Relaxed structures: Cmc21 BaZnF4(110) on P31c Si3N4(10-10)

1 cell of BaZnF4(110) on 1 of Si3N4(10-10), with [001] along [0001]; the film is strained by +3.7% and −2.6% in the plane and +0.3% along its normal. The learned potential PET-MAD placed the film on the substrate, for up to three pairs of terminations. DFT then relaxed up to 6 Å on each side of the interface, with the rest of the substrate held and the rest of the film rigid, and the same atoms of each slab alone.

The interface (10 Ba, 40 F, 48 N, 36 Si and 10 Zn atoms), relaxed in r2SCAN+rVV10:
144
Lattice="5.6136 0 0 0 7.7442 0 0 0 56" pbc="T T F"
Si 5.57 0.753 7.611
N 1.598 1.053 7.753
N 2.188 3.832 7.887
N 4.275 1.631 8.083
N 0.08 6.882 8.102
Si 2.639 2.337 8.235
N 2.951 6.314 8.459
Si 1.681 7.311 8.713
Si 2.659 4.718 9.202
Si 4.455 6.425 9.222
Si 4.406 1.581 9.901
N 4.346 4.861 9.898
N 2.893 2.305 10.052
N 0.167 2.429 10.39
N 1.585 7.73 10.382
N 4.462 7.704 10.396
N 1.467 4.974 10.516
Si 5.582 4.106 10.827
Si 1.6 1.611 10.914
Si 1.617 6.413 11.466
Si 4.442 7.4 12.069
N 0.223 6.506 12.488
N 3.018 6.502 12.465
N 1.53 1.687 12.635
N 5.298 3.872 12.56
N 4.337 1.158 12.94
Si 5.612 2.301 13.211
Si 5.612 5.221 13.595
Si 2.806 1.349 13.76
Si 2.806 6.173 14.144
N 1.53 5.03 14.415
N 4.337 5.559 14.72
N 2.491 0 14.795
N 3.025 2.628 14.918
N 0.218 2.664 14.897
Si 1.64 3.558 15.331
Si 4.447 2.557 15.909
Si 2.806 0.222 16.481
Si 4.447 5.501 16.453
N 4.337 1.028 16.726
N 1.644 3.872 17.031
N 4.45 3.872 17.031
N 3.025 6.324 17.01
N 0.218 6.324 17.052
N 1.53 1.028 17.336
Si 5.612 0.222 17.58
Si 1.64 5.501 17.609
Si 1.64 2.557 18.152
Si 4.447 3.558 18.73
N 0.218 2.628 19.144
N 3.025 2.664 19.165
N 5.298 0 19.266
N 1.53 5.559 19.342
N 4.337 5.03 19.647
Si 5.612 6.173 19.917
Si 5.612 1.349 20.301
Si 2.806 5.221 20.467
Si 2.806 2.301 20.851
N 1.53 1.158 21.121
N 4.336 1.692 21.417
N 2.504 3.878 21.524
N 0.224 6.519 21.601
N 3.038 6.498 21.622
Si 1.646 7.418 22.025
Si 4.457 6.439 22.623
Si 4.453 1.652 23.142
Si 2.815 4.116 23.22
N 4.342 4.936 23.498
N 4.465 0.032 23.719
N 0.222 2.49 23.724
N 3.031 2.459 23.72
N 1.634 7.735 23.705
N 1.562 4.902 24.134
Si 1.621 1.624 24.228
Si 0.002 4.11 24.375
Si 1.616 6.457 24.916
Si 4.513 7.41 25.407
N 0.226 6.548 25.866
N 1.511 1.607 25.993
N 5.241 3.758 26.006
N 2.94 6.888 25.954
N 4.379 1.079 26.51
Si 0.016 2.261 26.576
Si 2.722 0.673 26.721
Zn 5.354 5.206 27.204
F 0.348 2.399 28.188
F 2.424 0.595 28.335
F 1.041 5.61 28.637
F 4.033 5.56 28.649
Ba 5.219 7.736 29.331
Ba 2.433 4.298 30.281
F 4.513 2.665 30.359
F 0.984 6.327 31.216
F 3.634 6.802 31.199
Zn 2.103 0.05 31.86
F 0.3 0.915 31.892
F 2.973 1.698 32.253
Zn 4.856 2.58 32.299
F 0.784 3.763 32.572
F 3.686 4.179 32.75
Ba 5.071 6.271 33.409
F 2.059 7.282 33.729
F 4.868 1.831 34.375
Ba 2.247 2.772 34.644
F 0.893 4.998 35.27
F 3.602 5.384 35.382
Zn 2.066 6.536 35.736
F 0.242 7.435 35.958
F 3.047 0.443 36.199
Zn 4.873 1.341 36.423
F 0.793 2.496 36.776
F 3.7 2.88 36.89
Ba 5.055 5.104 37.513
F 2.059 6.049 37.785
F 4.868 0.598 38.431
Ba 2.247 1.539 38.699
F 0.893 3.766 39.325
F 3.602 4.152 39.438
Zn 2.066 5.303 39.791
F 0.242 6.203 40.013
F 3.047 6.954 40.255
Zn 4.873 0.108 40.479
F 0.793 1.263 40.831
F 3.7 1.648 40.945
Ba 5.055 3.871 41.568
F 2.059 4.817 41.84
F 4.868 7.11 42.486
Ba 2.232 0.304 42.77
F 0.904 2.519 43.377
F 3.599 2.917 43.494
Zn 2.071 4.106 43.795
F 0.208 4.926 44.042
F 2.962 5.796 44.293
Zn 4.862 6.583 44.577
F 0.778 0.047 44.971
F 3.68 0.443 45.016
Ba 5.074 2.561 45.617
F 2.107 3.537 45.806
F 4.761 5.928 46.454
Ba 2.306 6.92 46.906
F 0.958 1.552 47.584
F 3.639 1.735 47.669
Zn 2.217 2.972 47.736
F 2.135 4.704 48.366

The strained slab of Cmc21 BaZnF4(110) alone (10 Ba, 40 F and 10 Zn atoms), relaxed in r2SCAN+rVV10:
60
Lattice="5.6136 0 0 0 7.7442 0 0 0 33.6" pbc="T T F"
F 4.904 1.967 6.578
Zn 5.052 3.696 7.191
F 0.885 4.896 7.247
F 3.819 5.138 7.371
Ba 5.106 7.508 8.023
F 1.965 0.704 8.461
F 4.934 3.128 9.123
Ba 2.296 4.123 9.315
F 0.88 6.219 9.901
F 3.589 6.61 9.957
Zn 2.062 0.086 10.346
F 0.159 0.864 10.613
F 3.023 1.744 10.862
Zn 4.891 2.555 11.118
F 0.804 3.749 11.421
F 3.734 4.149 11.548
Ba 5.054 6.365 12.146
F 2.071 7.303 12.427
F 4.88 1.852 13.073
Ba 2.259 2.792 13.341
F 0.905 5.019 13.967
F 3.614 5.405 14.08
Zn 2.078 6.557 14.434
F 0.254 7.456 14.655
F 3.059 0.463 14.896
Zn 4.885 1.361 15.121
F 0.805 2.517 15.473
F 3.713 2.901 15.587
Ba 5.067 5.124 16.21
F 2.071 6.07 16.482
F 4.88 0.619 17.128
Ba 2.259 1.56 17.396
F 0.905 3.786 18.023
F 3.614 4.172 18.135
Zn 2.078 5.324 18.489
F 0.254 6.223 18.711
F 3.059 6.975 18.952
Zn 4.885 0.129 19.176
F 0.805 1.284 19.528
F 3.713 1.668 19.642
Ba 5.067 3.891 20.266
F 2.071 4.837 20.537
F 4.88 7.13 21.183
Ba 2.244 0.324 21.468
F 0.916 2.54 22.075
F 3.611 2.938 22.191
Zn 2.083 4.127 22.493
F 0.22 4.947 22.739
F 2.974 5.816 22.99
Zn 4.874 6.604 23.274
F 0.79 0.068 23.669
F 3.692 0.464 23.714
Ba 5.087 2.581 24.314
F 2.119 3.558 24.503
F 4.773 5.949 25.151
Ba 2.318 6.941 25.604
F 0.971 1.573 26.282
F 3.651 1.756 26.366
Zn 2.229 2.993 26.434
F 2.147 4.724 27.063

The interface (10 Ba, 40 F, 48 N, 36 Si and 10 Zn atoms), relaxed in r2SCAN+rVV10:
144
Lattice="5.6136 0 0 0 7.7442 0 0 0 56" pbc="T T F"
N 0.843 6.242 7.351
N 1.518 1.291 7.534
N 2.784 3.973 7.932
Si 0.678 0.008 8.042
Si 1.839 5.329 8.234
Si 1.753 2.566 8.543
Si 4.159 3.574 9.201
N 0.137 2.799 9.439
N 5.445 0 9.585
N 3.015 2.407 9.741
N 1.544 5.553 9.908
N 4.273 5.07 10.106
Si 5.596 6.179 10.361
Si 5.58 1.431 10.629
Si 2.796 5.232 11.025
Si 2.785 2.238 11.391
N 1.443 1.181 11.603
N 4.348 1.651 11.89
N 2.494 3.848 11.995
N 0.181 6.541 12.049
N 2.994 6.516 12.144
Si 1.587 7.454 12.506
Si 4.447 6.429 13.091
Si 4.447 1.629 13.634
Si 2.806 4.094 13.663
N 4.337 4.9 13.907
N 1.644 0 14.212
N 4.45 0 14.212
N 0.218 2.452 14.233
N 3.025 2.452 14.191
N 1.53 4.9 14.517
Si 1.64 1.629 14.79
Si 5.612 4.094 14.762
Si 1.64 6.429 15.334
Si 4.447 7.431 15.912
N 0.218 6.5 16.325
N 3.025 6.536 16.346
N 5.298 3.872 16.448
N 1.53 1.687 16.523
N 4.337 1.158 16.828
Si 5.612 2.301 17.099
Si 5.612 5.221 17.483
Si 2.806 1.349 17.648
Si 2.806 6.173 18.032
N 1.53 5.03 18.303
N 4.337 5.559 18.608
N 2.491 0 18.683
N 3.025 2.628 18.806
N 0.218 2.664 18.785
Si 1.64 3.558 19.219
Si 4.447 2.557 19.798
Si 4.447 5.501 20.341
Si 2.806 0.222 20.369
N 4.337 1.028 20.614
N 1.644 3.872 20.919
N 4.45 3.872 20.919
N 0.218 6.324 20.94
N 3.025 6.324 20.898
N 1.53 1.028 21.224
Si 5.612 0.222 21.468
Si 1.64 5.501 21.497
Si 1.623 2.559 22.035
Si 4.439 3.565 22.617
N 0.2 2.622 23.03
N 3 2.691 23.051
N 1.545 5.54 23.231
N 5.305 7.739 23.159
N 4.345 5.026 23.536
Si 0.015 6.16 23.806
Si 5.587 1.351 24.194
Si 2.828 5.242 24.376
Si 2.771 2.356 24.726
N 1.506 1.206 25.035
N 4.3 1.747 25.302
N 2.523 3.897 25.457
N 0.273 6.509 25.472
N 3.082 6.561 25.462
Si 1.667 7.425 25.843
Si 4.502 6.497 26.53
Si 4.218 1.5 27.008
Si 3.041 4.088 27.103
N 4.369 5.071 27.407
F 1.747 7.683 27.426
N 4.626 0.058 27.56
N 3.48 2.654 27.899
F 1.728 4.657 27.93
Zn 5.335 3.833 28.505
F 0.661 2.321 29.115
Ba 0.185 7.202 29.791
F 2.555 6.157 30.263
F 5.331 4.475 30.482
Ba 2.678 3.248 30.736
F 4.182 0.61 31.466
F 1.533 1.004 31.489
Zn 2.677 7.162 31.983
F 0.753 6.377 32.341
F 3.597 5.532 32.591
Zn 5.397 4.697 32.673
F 1.304 3.506 32.913
F 4.232 3.086 32.966
Ba 5.601 0.917 33.687
F 2.612 7.681 34.001
F 5.42 5.387 34.647
Ba 2.8 4.447 34.916
F 1.446 2.22 35.542
F 4.154 1.834 35.654
Zn 2.619 0.682 36.008
F 0.794 7.527 36.23
F 3.599 6.776 36.471
Zn 5.425 5.878 36.695
F 1.345 4.722 37.047
F 4.253 4.338 37.162
Ba 5.608 2.115 37.785
F 2.612 1.169 38.057
F 5.42 6.62 38.703
Ba 2.8 5.679 38.971
F 1.446 3.453 39.597
F 4.154 3.067 39.71
Zn 2.619 1.915 40.063
F 0.794 1.016 40.285
F 3.599 0.264 40.526
Zn 5.425 7.11 40.751
F 1.345 5.955 41.103
F 4.253 5.571 41.217
Ba 5.608 3.348 41.84
F 2.612 2.402 42.112
F 5.42 0.109 42.758
Ba 2.785 6.915 43.042
F 1.456 4.699 43.649
F 4.152 4.301 43.766
Zn 2.623 3.112 44.067
F 0.761 2.292 44.314
F 3.515 1.423 44.565
Zn 5.414 0.636 44.849
F 1.331 7.171 45.243
F 4.232 6.775 45.288
Ba 0.013 4.658 45.889
F 2.66 3.681 46.078
F 5.314 1.29 46.726
Ba 2.859 0.298 47.178
F 4.191 5.483 47.941
F 1.511 5.666 47.856
Zn 2.77 4.247 48.008
F 2.687 2.515 48.638

The interface (10 Ba, 40 F, 48 N, 36 Si and 10 Zn atoms), relaxed in r2SCAN+rVV10:
144
Lattice="5.6136 0 0 0 7.7442 0 0 0 53.76" pbc="T T F"
Si 5.57 0.753 6.934
N 1.598 1.053 7.076
N 2.188 3.832 7.21
N 4.275 1.631 7.406
N 0.08 6.882 7.425
Si 2.639 2.337 7.558
N 2.951 6.314 7.782
Si 1.681 7.311 8.036
Si 2.659 4.718 8.526
Si 4.455 6.425 8.545
Si 4.406 1.581 9.224
N 4.346 4.861 9.221
N 2.893 2.305 9.375
N 0.167 2.429 9.713
N 1.585 7.73 9.706
N 4.462 7.704 9.719
N 1.467 4.974 9.839
Si 1.6 1.611 10.237
Si 5.582 4.106 10.151
Si 1.617 6.413 10.789
Si 4.442 7.4 11.392
N 0.223 6.506 11.811
N 3.018 6.502 11.788
N 5.298 3.872 11.883
N 1.53 1.687 11.958
N 4.337 1.158 12.263
Si 5.612 2.301 12.534
Si 5.612 5.221 12.918
Si 2.806 1.349 13.083
Si 2.806 6.173 13.467
N 1.53 5.03 13.738
N 4.337 5.559 14.043
N 2.491 0 14.118
N 3.025 2.628 14.241
N 0.218 2.664 14.22
Si 1.64 3.558 14.654
Si 4.447 2.557 15.232
Si 2.806 0.222 15.804
Si 4.447 5.501 15.776
N 4.337 1.028 16.049
N 3.025 6.324 16.333
N 1.644 3.872 16.354
N 4.45 3.872 16.354
N 0.218 6.324 16.375
N 1.53 1.028 16.659
Si 5.612 0.222 16.903
Si 1.64 5.501 16.932
Si 1.64 2.557 17.475
Si 4.447 3.558 18.053
N 0.218 2.628 18.467
N 3.025 2.664 18.488
N 5.298 0 18.589
N 1.53 5.559 18.665
N 4.337 5.03 18.97
Si 5.612 6.173 19.24
Si 5.612 1.349 19.624
Si 2.806 5.221 19.79
Si 2.806 2.301 20.174
N 1.53 1.158 20.445
N 4.361 1.726 20.752
N 2.505 3.883 20.856
N 0.213 6.511 20.922
N 3.03 6.511 20.902
Si 1.637 7.405 21.337
Si 4.424 6.425 21.919
Si 4.436 1.641 22.478
Si 2.784 4.109 22.574
N 4.282 4.979 22.873
N 4.396 0.005 22.993
N 3.001 2.444 23.01
N 1.661 7.699 23.016
N 0.129 2.317 23.349
N 1.556 4.882 23.514
Si 1.658 1.573 23.555
Si 5.495 4.69 24.133
Si 1.646 6.451 24.226
Si 4.445 7.361 24.662
N 0.092 6.302 24.943
Si 5.495 2.265 25.154
N 1.506 1.594 25.318
N 2.894 6.875 25.342
N 5.051 3.794 25.48
N 4.383 1.065 25.641
Si 2.745 0.731 26.041
Ba 4.466 5.306 27.491
F 1.773 4.69 27.579
F 2.64 0.676 27.668
F 5.388 7.646 28.286
Zn 4.634 1.505 28.834
F 3.648 3.086 29.016
F 0.776 2.294 29.198
Zn 1.758 4.023 29.374
F 0.249 5.253 29.794
F 3.013 5.593 29.833
Ba 1.529 7.614 30.377
F 4.313 0.876 30.703
F 1.799 3.445 31.404
Ba 4.367 4.294 31.662
F 0.092 6.505 32.276
F 3.006 6.839 32.39
Zn 4.525 0.293 32.736
F 0.736 1.192 32.958
F 3.545 1.943 33.199
Zn 1.718 2.841 33.423
F 0.185 3.997 33.775
F 2.891 4.381 33.89
Ba 1.536 6.604 34.513
F 4.532 7.55 34.785
F 1.724 2.099 35.431
Ba 4.344 3.04 35.699
F 0.085 5.266 36.325
F 2.99 5.652 36.438
Zn 4.525 6.804 36.791
F 0.736 7.703 37.013
F 3.545 0.711 37.254
Zn 1.718 1.609 37.478
F 0.185 2.764 37.831
F 2.891 3.148 37.945
Ba 1.536 5.372 38.568
F 4.532 6.317 38.84
F 1.724 0.866 39.486
Ba 4.344 1.807 39.754
F 0.085 4.034 40.38
F 2.99 4.42 40.493
Zn 4.525 5.572 40.847
F 0.736 6.471 41.069
F 3.545 7.222 41.31
Zn 1.718 0.376 41.534
F 0.182 1.529 41.892
F 2.888 1.911 42.004
Ba 1.55 4.146 42.619
F 4.583 5.054 42.911
F 1.615 7.403 43.523
Ba 4.351 0.566 43.883
F 0.088 2.807 44.38
F 2.963 3.097 44.531
Zn 4.486 4.333 44.975
F 3.384 5.935 45.173
F 0.744 5.201 45.362
Zn 1.691 6.92 45.475
F 0.259 0.35 46.037
F 2.858 0.628 46.101
Ba 1.452 2.693 46.539
F 4.492 3.543 46.795

The strained slab of Cmc21 BaZnF4(110) alone (10 Ba, 40 F and 10 Zn atoms), relaxed in r2SCAN+rVV10:
60
Lattice="5.6136 0 0 0 7.7442 0 0 0 33.6" pbc="T T F"
F 1.708 4.85 7.159
Ba 4.262 5.7 7.414
F 0.057 0.026 7.838
F 3.08 0.302 7.909
Zn 4.511 1.48 8.47
F 3.569 3.2 8.589
F 0.595 2.455 8.771
Zn 1.687 4.062 8.981
F 0.171 5.308 9.41
F 2.907 5.592 9.565
Ba 1.551 0.073 10.058
F 4.433 0.974 10.417
F 1.785 3.368 11.033
Ba 4.371 4.253 11.321
F 0.094 6.486 11.932
F 3.003 6.865 12.046
Zn 4.538 0.28 12.402
F 0.749 1.18 12.624
F 3.558 1.931 12.865
Zn 1.732 2.829 13.089
F 0.198 3.984 13.441
F 2.904 4.369 13.556
Ba 1.549 6.592 14.179
F 4.545 7.538 14.45
F 1.737 2.087 15.096
Ba 4.357 3.027 15.365
F 0.098 5.254 15.991
F 3.002 5.64 16.104
Zn 4.538 6.792 16.457
F 0.749 7.691 16.679
F 3.558 0.698 16.92
Zn 1.732 1.597 17.144
F 0.198 2.752 17.497
F 2.904 3.136 17.611
Ba 1.549 5.359 18.234
F 4.545 6.305 18.506
F 1.737 0.854 19.152
Ba 4.357 1.795 19.42
F 0.098 4.021 20.046
F 3.002 4.407 20.159
Zn 4.538 5.559 20.512
F 0.749 6.458 20.735
F 3.558 7.21 20.976
Zn 1.732 0.364 21.2
F 0.195 1.516 21.558
F 2.901 1.898 21.669
Ba 1.563 4.133 22.285
F 4.596 5.041 22.577
F 1.628 7.391 23.189
Ba 4.364 0.554 23.549
F 0.101 2.795 24.046
F 2.976 3.085 24.197
Zn 4.499 4.321 24.641
F 3.397 5.923 24.839
F 0.757 5.189 25.028
Zn 1.704 6.908 25.141
F 0.272 0.338 25.703
F 2.872 0.616 25.767
Ba 1.465 2.681 26.205
F 4.505 3.53 26.461
